Relaxed structures: F-43m ZnSe(110) on Ia-3 Lu2O3(110)

6 cells of ZnSe(110) on 2 of Lu2O3(110), with [1-1-1] along [001]; the film is strained by +4.7% and +4.7% in the plane and −2.7% along its normal. The learned potential PET-MAD placed the film on the substrate, for up to three pairs of terminations. DFT then relaxed up to 6 Å on each side of the interface, with the rest of the substrate held and the rest of the film rigid, and the same atoms of each slab alone.

The interface (80 Lu, 120 O, 60 Se and 60 Zn atoms), relaxed in r2SCAN+rVV10:
320
Lattice="5.9118 8.3605 0 -11.8235 8.3605 0 0 0 50.4" pbc="T T F"
O 0.826 4.126 6.988
O -2.13 12.486 6.988
O -8.106 10.649 7.071
O 0.762 10.649 7.071
O -2.43 5.718 7.21
O -6.493 6.754 7.229
O 2.374 6.754 7.229
Lu -7.642 8.573 7.218
Lu 1.225 8.573 7.218
O -5.386 14.079 7.21
Lu 1.488 2.146 7.392
Lu -4.407 6.322 7.429
Lu 4.46 6.322 7.429
Lu -1.467 10.507 7.392
O -0.664 1.874 7.579
Lu -1.201 4.028 7.57
O -9.637 8.367 7.612
O -0.769 8.367 7.612
O -3.62 10.235 7.579
Lu -4.157 12.388 7.57
Lu -7.2 5.172 8.66
Lu 1.668 5.172 8.66
O -3.788 7.588 8.941
O 5.08 7.588 8.941
O -4.957 5.049 8.971
Lu -1.661 7.018 8.989
O -6.746 9.131 8.999
O 2.121 9.131 8.999
O -7.913 13.41 8.971
Lu -4.617 15.379 8.989
Lu -7.57 11.251 9.075
Lu 1.298 11.251 9.075
O -2.498 3.281 9.238
O -0.438 5.22 9.226
O -5.454 11.641 9.238
O -3.393 13.58 9.226
Lu -1.642 1.225 9.334
O 1.997 2.998 9.27
Lu -4.598 9.585 9.334
O -0.959 11.359 9.27
O -9.585 8.261 10.59
O -0.718 8.261 10.59
O -6.9 6.208 10.668
O 1.968 6.208 10.668
Lu -4.64 6.411 10.717
Lu 4.228 6.411 10.717
O -0.435 2.232 10.862
Lu -1.466 4.191 10.934
Lu -7.395 8.357 10.949
Lu 1.472 8.357 10.949
O -3.391 10.593 10.862
Lu -4.421 12.552 10.934
O -2.509 6.129 11.009
O -5.465 14.489 11.009
Lu -10.138 10.319 11.162
Lu -1.271 10.319 11.162
O -7.888 10.516 11.168
O 0.979 10.516 11.168
O -5.194 8.432 11.274
O 3.674 8.432 11.274
Lu -10.15 7.177 12.52
Lu -1.282 7.177 12.52
O -2.507 3.132 12.596
O -4.941 5.407 12.604
O -5.463 11.492 12.596
O -7.896 13.767 12.604
O -0.449 5.082 12.681
O -3.405 13.442 12.681
Lu -1.282 1.322 12.76
O 1.985 3.361 12.839
Lu -7.194 5.503 12.76
Lu 1.674 5.503 12.76
Lu -4.238 9.683 12.76
O -0.971 11.721 12.839
O -8.035 7.595 12.916
O 0.832 7.595 12.916
O -10.991 9.131 12.924
O -2.123 9.131 12.924
Lu -4.63 3.274 13
Lu -7.586 11.634 13
Lu -1.674 4.319 14.33
O -2.252 6.504 14.335
O -5.079 8.356 14.25
O 3.788 8.356 14.25
Lu -4.63 12.679 14.33
O -5.208 14.865 14.335
O -8.164 10.13 14.485
O 0.703 10.13 14.485
Lu 1.478 2.09 14.57
Lu -4.434 6.27 14.57
Lu 4.434 6.27 14.57
Lu -1.478 10.451 14.57
O -0.704 2.41 14.655
O -3.659 10.771 14.655
O -6.615 6.037 14.805
O 2.252 6.037 14.805
Lu -7.194 8.222 14.81
Lu 1.674 8.222 14.81
O -3.788 4.185 14.89
O -6.744 12.545 14.89
Lu -1.282 0.906 16.14
Lu -4.238 9.267 16.14
O 2.123 3.41 16.216
O -0.832 4.946 16.224
O -0.832 11.77 16.216
O -3.788 13.306 16.224
O -10.852 9.18 16.301
O -1.985 9.18 16.301
Lu -1.674 7.038 16.38
Lu -7.586 11.219 16.38
Lu 1.282 11.219 16.38
Lu -4.63 15.399 16.38
O -3.927 7.134 16.536
O 4.941 7.134 16.536
O -8.419 7.459 16.459
O 0.449 7.459 16.459
O -6.361 9.409 16.544
O 2.507 9.409 16.544
Lu -7.586 5.364 16.62
Lu 1.282 5.364 16.62
O -3.659 4.094 17.87
O -6.615 12.454 17.87
O -0.971 2.046 17.955
Lu 1.282 2.229 17.95
O -3.927 10.406 17.955
Lu -1.674 10.589 17.95
O -6.361 6.411 18.105
O 2.507 6.411 18.105
Lu -1.478 4.18 18.19
Lu -7.39 8.361 18.19
Lu 1.478 8.361 18.19
Lu -4.434 12.541 18.19
O -8.419 10.31 18.275
O 0.449 10.31 18.275
Lu -4.238 6.132 18.43
O -1.985 6.315 18.425
Lu -7.194 14.492 18.43
O -4.941 14.675 18.425
O 0.704 4.267 18.51
O -2.252 12.627 18.51
Lu -4.208 2.992 19.752
O -8.422 7.291 19.809
O 0.43 7.301 19.831
O -10.835 9.551 19.841
Lu -7.197 11.382 19.755
O -6.348 9.268 19.87
O 2.522 9.261 19.909
O -2.023 9.595 19.858
Lu -1.274 1.335 19.982
Lu -7.198 5.488 19.978
Lu 1.704 5.494 19.992
O 4.975 7.552 20.048
Lu -4.256 9.712 20.022
O -2.083 3.462 20.146
O -3.941 7.548 20.104
O -8.027 13.342 20.104
O -5.07 4.941 20.171
Lu -1.694 7.481 20.211
O -5.063 11.793 20.241
Lu -4.628 15.794 20.221
O 0.976 4.123 21.544
Lu -7.545 8.464 21.514
O -8.215 10.603 21.481
O 0.634 10.652 21.472
O -2.21 12.555 21.507
Lu 1.268 8.485 21.556
O -2.274 6.031 21.751
Lu -4.46 6.251 21.825
Lu 4.412 6.341 21.83
O -6.608 6.548 21.841
Lu -10.346 10.387 21.81
O -5.179 14.305 21.797
O 2.253 6.592 21.885
Lu -1.499 10.464 21.851
O -0.679 1.923 21.988
Lu -1.233 4.132 22.061
O -9.654 8.319 22.173
O -0.873 8.382 22.178
O -3.707 10.21 22.162
Lu -4.272 12.392 22.233
O -7.884 13.068 22.992
O -6.506 9.258 23.151
O -2.61 3.285 23.323
Lu 1.788 5.03 23.305
O 5.152 7.761 23.346
O 2.184 9.178 23.3
Lu -1.268 13.382 23.287
Lu -1.676 7.052 23.524
Lu -7.605 11.106 23.456
Lu 1.25 11.2 23.471
Lu -4.7 15.42 23.51
Lu -1.778 1.289 23.638
O -4.998 5.006 23.592
O -0.268 5.546 23.62
O -3.869 7.463 23.598
O -0.923 11.356 23.653
O -9.769 11.029 23.849
Lu -4.64 9.485 23.868
O -3.288 13.701 23.854
O -5.46 11.575 24.064
Zn -4.713 6.302 25.032
Se -6.923 7.256 25.639
Zn 1.715 2.693 25.795
Se -2.443 8.841 25.847
Zn -6.023 12.405 25.756
Se -0.729 3.033 25.865
Zn -2.81 13.9 25.859
Se 3.232 4.637 25.955
Se 1.392 10.263 26.137
Se -5.072 14.572 26.158
Zn -0.211 8.575 26.523
Zn 3.651 9.883 26.832
Se -3.796 5.437 27.46
Se -5.66 10.759 27.633
Se -1.86 12.337 27.631
Zn -1.423 4.65 27.651
Zn -7.172 8.673 27.66
Se -9.59 9.479 27.697
Zn -3.188 10.224 27.743
Se 0.232 6.599 27.8
Zn 0.604 11.86 27.802
Zn 2.654 5.928 27.874
Se 4.13 7.971 28.062
Zn -5.23 15.953 28.086
Zn -4.239 6.717 29.593
Zn -6.194 12.226 29.622
Zn 1.663 2.537 29.657
Se -0.825 3.239 29.668
Se -6.682 7.364 29.689
Zn -0.342 8.126 29.734
Se -2.758 8.771 29.704
Se 1.106 10.23 29.71
Zn -2.266 13.692 29.666
Se 3.187 4.522 29.789
Zn 3.535 9.612 29.839
Se -4.706 14.288 29.8
Zn -1.307 4.649 31.642
Se -3.752 5.293 31.641
Zn 2.634 6.042 31.642
Se 0.189 6.687 31.641
Se 4.13 8.08 31.641
Zn -7.219 8.829 31.642
Se -9.664 9.474 31.641
Zn -3.277 10.222 31.642
Se -5.723 10.867 31.641
Zn 0.664 11.616 31.642
Se -1.781 12.26 31.641
Zn -5.248 15.796 31.642
Zn 1.649 2.558 33.583
Se -0.796 3.203 33.582
Se 3.145 4.597 33.582
Zn -4.263 6.739 33.583
Se -6.708 7.383 33.582
Zn -0.322 8.132 33.583
Se -2.767 8.777 33.582
Zn 3.62 9.526 33.583
Se 1.174 10.17 33.582
Zn -6.233 12.312 33.583
Zn -2.292 13.706 33.583
Se -4.737 14.351 33.582
Zn -1.307 4.649 35.524
Se -3.752 5.293 35.523
Zn 2.634 6.042 35.524
Se 0.189 6.687 35.523
Se 4.13 8.08 35.523
Zn -7.219 8.829 35.524
Se -9.664 9.474 35.523
Zn -3.277 10.222 35.524
Se -5.723 10.867 35.523
Zn 0.664 11.616 35.524
Se -1.781 12.26 35.523
Zn -5.248 15.796 35.524
Zn 1.649 2.558 37.465
Se -0.796 3.203 37.465
Se 3.145 4.597 37.465
Zn -4.263 6.739 37.465
Se -6.708 7.383 37.465
Zn -0.322 8.132 37.465
Se -2.767 8.777 37.465
Zn 3.62 9.526 37.465
Se 1.174 10.17 37.465
Zn -6.233 12.312 37.465
Zn -2.292 13.706 37.465
Se -4.737 14.351 37.465
Zn -1.303 4.658 39.386
Se -3.751 5.308 39.412
Zn 2.638 6.052 39.386
Se 0.19 6.702 39.412
Se 4.131 8.095 39.412
Zn -7.215 8.839 39.386
Se -9.663 9.489 39.412
Zn -3.274 10.232 39.386
Se -5.722 10.882 39.412
Zn 0.667 11.626 39.386
Se -1.781 12.275 39.412
Zn -5.245 15.806 39.386
Zn 1.657 2.57 41.402
Se -0.787 3.205 41.353
Se 3.154 4.599 41.353
Zn -4.255 6.75 41.402
Se -6.698 7.386 41.353
Zn -0.314 8.143 41.402
Se -2.757 8.779 41.353
Zn 3.627 9.537 41.402
Se 1.184 10.173 41.353
Zn -6.226 12.323 41.402
Zn -2.285 13.717 41.402
Se -4.728 14.353 41.353
Zn -1.438 5.054 42.776
Zn 2.504 6.448 42.776
Zn -7.349 9.235 42.776
Zn -3.408 10.628 42.776
Zn 0.533 12.021 42.776
Zn -5.379 16.202 42.776
Se -3.769 5.377 43.361
Se 0.173 6.77 43.361
Se 4.114 8.163 43.361
Se -9.68 9.557 43.361
Se -5.739 10.95 43.361
Se -1.798 12.344 43.361

The strained slab of F-43m ZnSe(110) alone (60 Se and 60 Zn atoms), relaxed in r2SCAN+rVV10:
120
Lattice="5.9118 8.3605 0 -11.8235 8.3605 0 0 0 30.72" pbc="T T F"
Se -0.843 3.29 6.552
Se 3.099 4.681 6.556
Se -6.755 7.47 6.554
Se -2.813 8.863 6.554
Se 1.128 10.258 6.553
Se -4.785 14.437 6.553
Zn 1.486 2.969 7.139
Zn -4.427 7.149 7.141
Zn -0.484 8.544 7.14
Zn 3.456 9.937 7.14
Zn -6.398 12.724 7.14
Zn -2.456 14.117 7.14
Zn -1.322 4.667 8.512
Zn 2.619 6.059 8.513
Zn -7.235 8.847 8.512
Zn -3.293 10.241 8.512
Zn 0.649 11.634 8.512
Zn -5.264 15.814 8.512
Se -3.767 5.303 8.564
Se 0.174 6.696 8.563
Se 4.114 8.089 8.563
Se -9.68 9.483 8.563
Se -5.739 10.876 8.563
Se -1.796 12.271 8.563
Zn 1.635 2.576 10.529
Se -0.816 3.228 10.502
Se 3.126 4.62 10.502
Zn -4.277 6.758 10.529
Se -6.727 7.408 10.501
Zn -0.335 8.15 10.529
Se -2.785 8.802 10.501
Zn 3.606 9.543 10.529
Se 1.156 10.195 10.502
Zn -6.247 12.331 10.529
Zn -2.307 13.724 10.529
Se -4.757 14.375 10.501
Zn -1.317 4.657 12.449
Se -3.763 5.301 12.448
Zn 2.624 6.05 12.449
Se 0.179 6.695 12.448
Se 4.12 8.088 12.448
Zn -7.229 8.837 12.449
Se -9.674 9.482 12.448
Zn -3.288 10.23 12.449
Se -5.733 10.875 12.448
Zn 0.653 11.624 12.449
Se -1.792 12.268 12.448
Zn -5.258 15.804 12.449
Zn 1.639 2.567 14.39
Se -0.807 3.211 14.389
Se 3.135 4.605 14.389
Zn -4.273 6.747 14.39
Se -6.718 7.391 14.389
Zn -0.332 8.14 14.39
Se -2.777 8.785 14.389
Zn 3.609 9.534 14.39
Se 1.164 10.178 14.389
Zn -6.244 12.32 14.39
Zn -2.303 13.714 14.39
Se -4.748 14.358 14.389
Zn -1.317 4.657 16.331
Se -3.763 5.301 16.331
Zn 2.624 6.05 16.331
Se 0.179 6.695 16.331
Se 4.12 8.088 16.331
Zn -7.229 8.837 16.331
Se -9.674 9.482 16.331
Zn -3.288 10.23 16.331
Se -5.733 10.875 16.331
Zn 0.653 11.624 16.331
Se -1.792 12.268 16.331
Zn -5.258 15.804 16.331
Zn 1.639 2.567 18.272
Se -0.807 3.211 18.272
Se 3.135 4.605 18.272
Zn -4.273 6.747 18.272
Se -6.718 7.391 18.272
Zn -0.332 8.14 18.272
Se -2.777 8.785 18.272
Zn 3.609 9.534 18.272
Se 1.164 10.178 18.272
Zn -6.244 12.32 18.272
Zn -2.303 13.714 18.272
Se -4.748 14.358 18.272
Zn -1.314 4.666 20.193
Se -3.762 5.316 20.22
Zn 2.627 6.06 20.193
Se 0.179 6.71 20.22
Se 4.121 8.103 20.22
Zn -7.226 8.847 20.193
Se -9.674 9.497 20.22
Zn -3.284 10.24 20.193
Se -5.732 10.89 20.22
Zn 0.657 11.633 20.193
Se -1.791 12.283 20.22
Zn -5.255 15.814 20.193
Zn 1.646 2.578 22.209
Se -0.797 3.213 22.16
Se 3.144 4.607 22.16
Zn -4.266 6.758 22.209
Se -6.709 7.394 22.16
Zn -0.324 8.151 22.209
Se -2.768 8.787 22.16
Zn 3.617 9.545 22.209
Se 1.173 10.181 22.16
Zn -6.236 12.331 22.209
Zn -2.295 13.725 22.209
Se -4.738 14.361 22.16
Zn -1.448 5.062 23.583
Zn 2.493 6.456 23.583
Zn -7.36 9.243 23.583
Zn -3.419 10.636 23.583
Zn 0.523 12.03 23.583
Zn -5.389 16.21 23.583
Se -3.779 5.385 24.168
Se 0.162 6.778 24.168
Se 4.103 8.171 24.168
Se -9.691 9.565 24.168
Se -5.75 10.958 24.168
Se -1.809 12.352 24.168

The interface (80 Lu, 120 O, 60 Se and 60 Zn atoms), relaxed in r2SCAN+rVV10:
320
Lattice="5.9118 8.3605 0 -11.8235 8.3605 0 0 0 50.4" pbc="T T F"
O -3.636 7.742 6.936
O 5.231 7.742 6.936
O -6.857 9.109 6.935
O 2.011 9.109 6.935
Lu 1.667 4.94 7.008
O -5.064 4.956 7.013
O -8.02 13.316 7.013
Lu -1.288 13.3 7.008
O -0.438 5.33 7.103
O -3.394 13.69 7.103
Lu -1.708 7.018 7.221
Lu -7.609 11.172 7.2
Lu 1.258 11.172 7.2
Lu -4.664 15.379 7.221
O 1.951 2.932 7.277
O -2.59 3.157 7.328
O -1.005 11.293 7.277
O -5.546 11.518 7.328
Lu -4.771 9.493 7.381
Lu 4.097 9.493 7.381
Lu -4.627 6.384 8.514
Lu 4.241 6.384 8.514
O -9.61 8.266 8.545
O -0.742 8.266 8.545
O -6.918 6.172 8.675
O 1.949 6.173 8.675
O -0.464 2.188 8.83
Lu -1.437 4.136 8.766
Lu -7.423 8.334 8.849
Lu 1.444 8.334 8.849
O -3.42 10.548 8.83
Lu -4.393 12.496 8.766
O -2.495 6.112 8.943
O -5.451 14.472 8.943
Lu -10.188 10.306 9.147
Lu -1.321 10.306 9.147
O -5.255 8.445 9.206
O 3.612 8.445 9.206
O -7.92 10.463 9.19
O 0.948 10.463 9.19
O -4.913 5.439 10.528
Lu -1.287 7.152 10.508
O -7.869 13.799 10.528
Lu -4.243 15.513 10.508
O -2.499 3.146 10.556
O -0.446 5.077 10.649
O -5.455 11.506 10.556
O -3.402 13.438 10.649
Lu -1.303 1.327 10.719
Lu -7.19 5.506 10.741
Lu 1.678 5.506 10.741
Lu -4.259 9.687 10.719
O 1.973 3.367 10.809
O -0.983 11.727 10.809
O -8.06 7.6 10.892
O 0.807 7.6 10.892
O -11.003 9.106 10.905
O -2.136 9.106 10.905
Lu -4.619 3.291 10.957
Lu -7.575 11.652 10.957
O -5.079 8.356 12.23
O 3.788 8.356 12.23
Lu -1.674 4.319 12.31
O -2.252 6.504 12.315
Lu -4.63 12.679 12.31
O -5.208 14.865 12.315
Lu 1.478 2.09 12.55
Lu -4.434 6.27 12.55
Lu 4.434 6.27 12.55
O -8.164 10.13 12.465
O 0.703 10.13 12.465
Lu -1.478 10.451 12.55
O -0.704 2.41 12.635
O -3.659 10.771 12.635
O -6.615 6.037 12.785
O 2.252 6.037 12.785
Lu -7.194 8.222 12.79
Lu 1.674 8.222 12.79
O -3.788 4.185 12.87
O -6.744 12.545 12.87
Lu -1.282 0.906 14.12
Lu -4.238 9.267 14.12
O 2.123 3.41 14.196
O -0.832 4.946 14.204
O -0.832 11.77 14.196
O -3.788 13.306 14.204
O -10.852 9.18 14.281
O -1.985 9.18 14.281
Lu -1.674 7.038 14.36
O -8.419 7.459 14.439
O 0.449 7.459 14.439
Lu -7.586 11.219 14.36
Lu 1.282 11.219 14.36
Lu -4.63 15.399 14.36
O -3.927 7.134 14.516
O 4.941 7.134 14.516
O -6.361 9.409 14.524
O 2.507 9.409 14.524
Lu -7.586 5.364 14.6
Lu 1.282 5.364 14.6
O -0.971 2.046 15.935
Lu 1.282 2.229 15.93
O -3.659 4.094 15.85
O -3.927 10.406 15.935
Lu -1.674 10.589 15.93
O -6.615 12.454 15.85
O -6.361 6.411 16.085
O 2.507 6.411 16.085
Lu -1.478 4.18 16.17
Lu -7.39 8.361 16.17
Lu 1.478 8.361 16.17
Lu -4.434 12.541 16.17
O -8.419 10.31 16.255
O 0.449 10.31 16.255
Lu -4.238 6.132 16.41
O -1.985 6.315 16.405
Lu -7.194 14.492 16.41
O -4.941 14.675 16.405
O 0.704 4.267 16.49
O -2.252 12.627 16.49
Lu -4.238 2.997 17.74
Lu -7.194 11.357 17.74
O -8.419 7.312 17.816
O 0.449 7.312 17.816
O -10.852 9.587 17.824
O -1.985 9.587 17.824
O -6.361 9.262 17.901
O 2.507 9.262 17.901
Lu -1.282 1.322 17.98
Lu -7.194 5.503 17.98
Lu 1.674 5.503 17.98
Lu -4.238 9.683 17.98
O -2.123 3.414 18.136
O -5.079 4.951 18.144
O -3.927 7.541 18.059
O 4.941 7.541 18.059
O -5.079 11.775 18.136
O -8.035 13.311 18.144
Lu -10.542 7.454 18.22
Lu -1.674 7.454 18.22
O 0.814 4.17 19.441
Lu -7.587 8.502 19.546
Lu 1.272 8.509 19.55
O -8.174 10.663 19.537
O -2.131 12.559 19.516
O 0.725 10.713 19.583
O -2.255 5.936 19.703
O -5.187 14.314 19.72
Lu 1.466 2.09 19.764
Lu -4.431 6.247 19.772
Lu -1.469 10.458 19.785
Lu -7.377 14.644 19.797
O -6.617 6.595 19.869
O 2.27 6.614 19.855
O -0.714 1.832 20.039
Lu -1.28 4.016 20.011
O -3.658 10.223 19.989
Lu -4.232 12.396 20.02
O -9.713 8.344 20.093
O -0.849 8.377 20.093
Lu 1.705 5.087 21.331
Lu -7.165 5.147 21.418
O -3.837 7.558 21.426
O -4.958 4.989 21.498
O -6.739 9.143 21.459
O 2.058 9.168 21.471
O -7.899 13.38 21.484
Lu -1.703 7.02 21.644
O 5.155 7.542 21.563
Lu 1.29 11.227 21.637
Lu -7.604 11.252 21.598
Lu -4.571 15.43 21.599
O 1.965 2.939 21.695
O -2.48 3.266 21.746
O -0.43 5.221 21.72
O -5.463 11.651 21.692
Lu -4.61 9.517 21.786
O -0.892 11.32 21.774
O -3.447 13.577 21.865
Lu -1.617 1.204 22.003
O -9.477 8.309 22.952
O -0.734 8.323 23.008
O -3.317 10.617 22.964
O 1.991 6.246 23.055
O -6.813 6.408 23.08
Lu -4.617 6.442 23.122
Lu 4.135 6.458 23.176
O -0.347 2.357 23.34
Lu -1.377 4.253 23.265
O -2.611 5.916 23.287
Lu 1.475 8.27 23.295
Lu -4.393 12.432 23.32
Lu -7.33 8.468 23.375
Lu -10.083 10.202 23.495
Lu -1.339 10.211 23.476
O -8.017 10.562 23.529
O 3.548 8.442 23.598
O -5.044 8.476 23.784
O 0.839 10.39 23.88
O -5.767 13.99 23.956
Zn -4.42 9.288 25.433
Zn 0.927 10.666 25.748
Se -2.906 11.247 25.73
Se -4.175 4.526 25.831
Se -0.361 5.554 25.813
Zn -5.85 14.562 25.8
Se -10.482 8.359 25.946
Se 3.499 6.718 26.095
Se -6.722 9.597 26.159
Zn 1.877 5.089 26.52
Zn -1.966 3.95 26.585
Zn -8.264 7.883 26.67
Se -3.486 7.773 27.608
Se 0.535 9.124 27.62
Zn -1.114 7.088 27.669
Zn 2.91 8.319 27.809
Zn -3.062 12.381 27.837
Se -5.445 13.161 27.817
Zn 0.883 1.315 27.907
Se -1.516 2.017 27.89
Zn -4.881 5.736 27.856
Se -7.409 6.049 27.906
Zn -6.953 11.182 27.934
Se -9.424 11.669 27.985
Se -4.44 4.168 29.749
Se -0.543 5.619 29.688
Zn -3.944 9.029 29.695
Zn -0.002 10.469 29.715
Zn -5.97 14.608 29.738
Zn -2.013 3.537 29.822
Zn 1.883 4.913 29.814
Se 3.409 6.926 29.798
Zn -7.889 7.653 29.786
Se -10.36 8.259 29.827
Se -6.394 9.682 29.832
Se -2.448 11.051 29.798
Zn 0.954 1.404 31.705
Se -1.492 2.049 31.704
Zn -4.958 5.584 31.705
Se -7.403 6.229 31.704
Zn -1.017 6.978 31.705
Se -3.462 7.622 31.704
Zn 2.924 8.371 31.705
Se 0.479 9.016 31.704
Zn -6.929 11.158 31.705
Se -9.374 11.803 31.704
Zn -2.987 12.551 31.705
Se -5.433 13.196 31.704
Zn -2.002 3.494 33.646
Se -4.447 4.139 33.645
Zn 1.939 4.887 33.646
Se -0.506 5.532 33.645
Se 3.435 6.926 33.645
Zn -7.914 7.674 33.646
Se -10.359 8.319 33.645
Zn -3.973 9.068 33.646
Se -6.418 9.712 33.645
Zn -0.032 10.461 33.646
Se -2.477 11.106 33.645
Zn -5.943 14.641 33.646
Zn 0.954 1.404 35.587
Se -1.492 2.049 35.587
Zn -4.958 5.584 35.587
Se -7.403 6.229 35.587
Zn -1.017 6.978 35.587
Se -3.462 7.622 35.587
Zn 2.924 8.371 35.587
Se 0.479 9.016 35.587
Zn -6.929 11.158 35.587
Se -9.374 11.803 35.587
Zn -2.987 12.551 35.587
Se -5.433 13.196 35.587
Zn -2.002 3.494 37.528
Se -4.447 4.139 37.528
Zn 1.939 4.887 37.528
Se -0.506 5.532 37.528
Se 3.435 6.926 37.528
Zn -7.914 7.674 37.528
Se -10.359 8.319 37.528
Zn -3.973 9.068 37.528
Se -6.418 9.712 37.528
Zn -0.032 10.461 37.528
Se -2.477 11.106 37.528
Zn -5.943 14.641 37.528
Zn 0.957 1.414 39.449
Zn -4.955 5.594 39.449
Zn -1.013 6.987 39.449
Zn 2.928 8.381 39.449
Zn -6.925 11.168 39.449
Zn -2.984 12.561 39.449
Se -1.491 2.064 39.475
Se -7.403 6.244 39.475
Se -3.461 7.637 39.475
Se 0.48 9.031 39.475
Se -9.373 11.818 39.475
Se -5.432 13.211 39.475
Se -4.438 4.141 41.416
Se -0.497 5.535 41.416
Se 3.444 6.928 41.416
Se -10.35 8.321 41.416
Se -6.409 9.715 41.416
Se -2.467 11.108 41.416
Zn -1.995 3.505 41.465
Zn 1.946 4.899 41.465
Zn -7.906 7.685 41.465
Zn -3.965 9.079 41.465
Zn -0.024 10.472 41.465
Zn -5.936 14.652 41.465
Zn 0.823 1.81 42.839
Zn -5.089 5.99 42.839
Zn -1.148 7.383 42.839
Zn 2.793 8.777 42.839
Zn -7.059 11.564 42.839
Zn -3.118 12.957 42.839
Se -1.508 2.132 43.424
Se 2.433 3.525 43.424
Se -7.42 6.312 43.424
Se -3.479 7.706 43.424
Se 0.462 9.099 43.424
Se -5.449 13.279 43.424
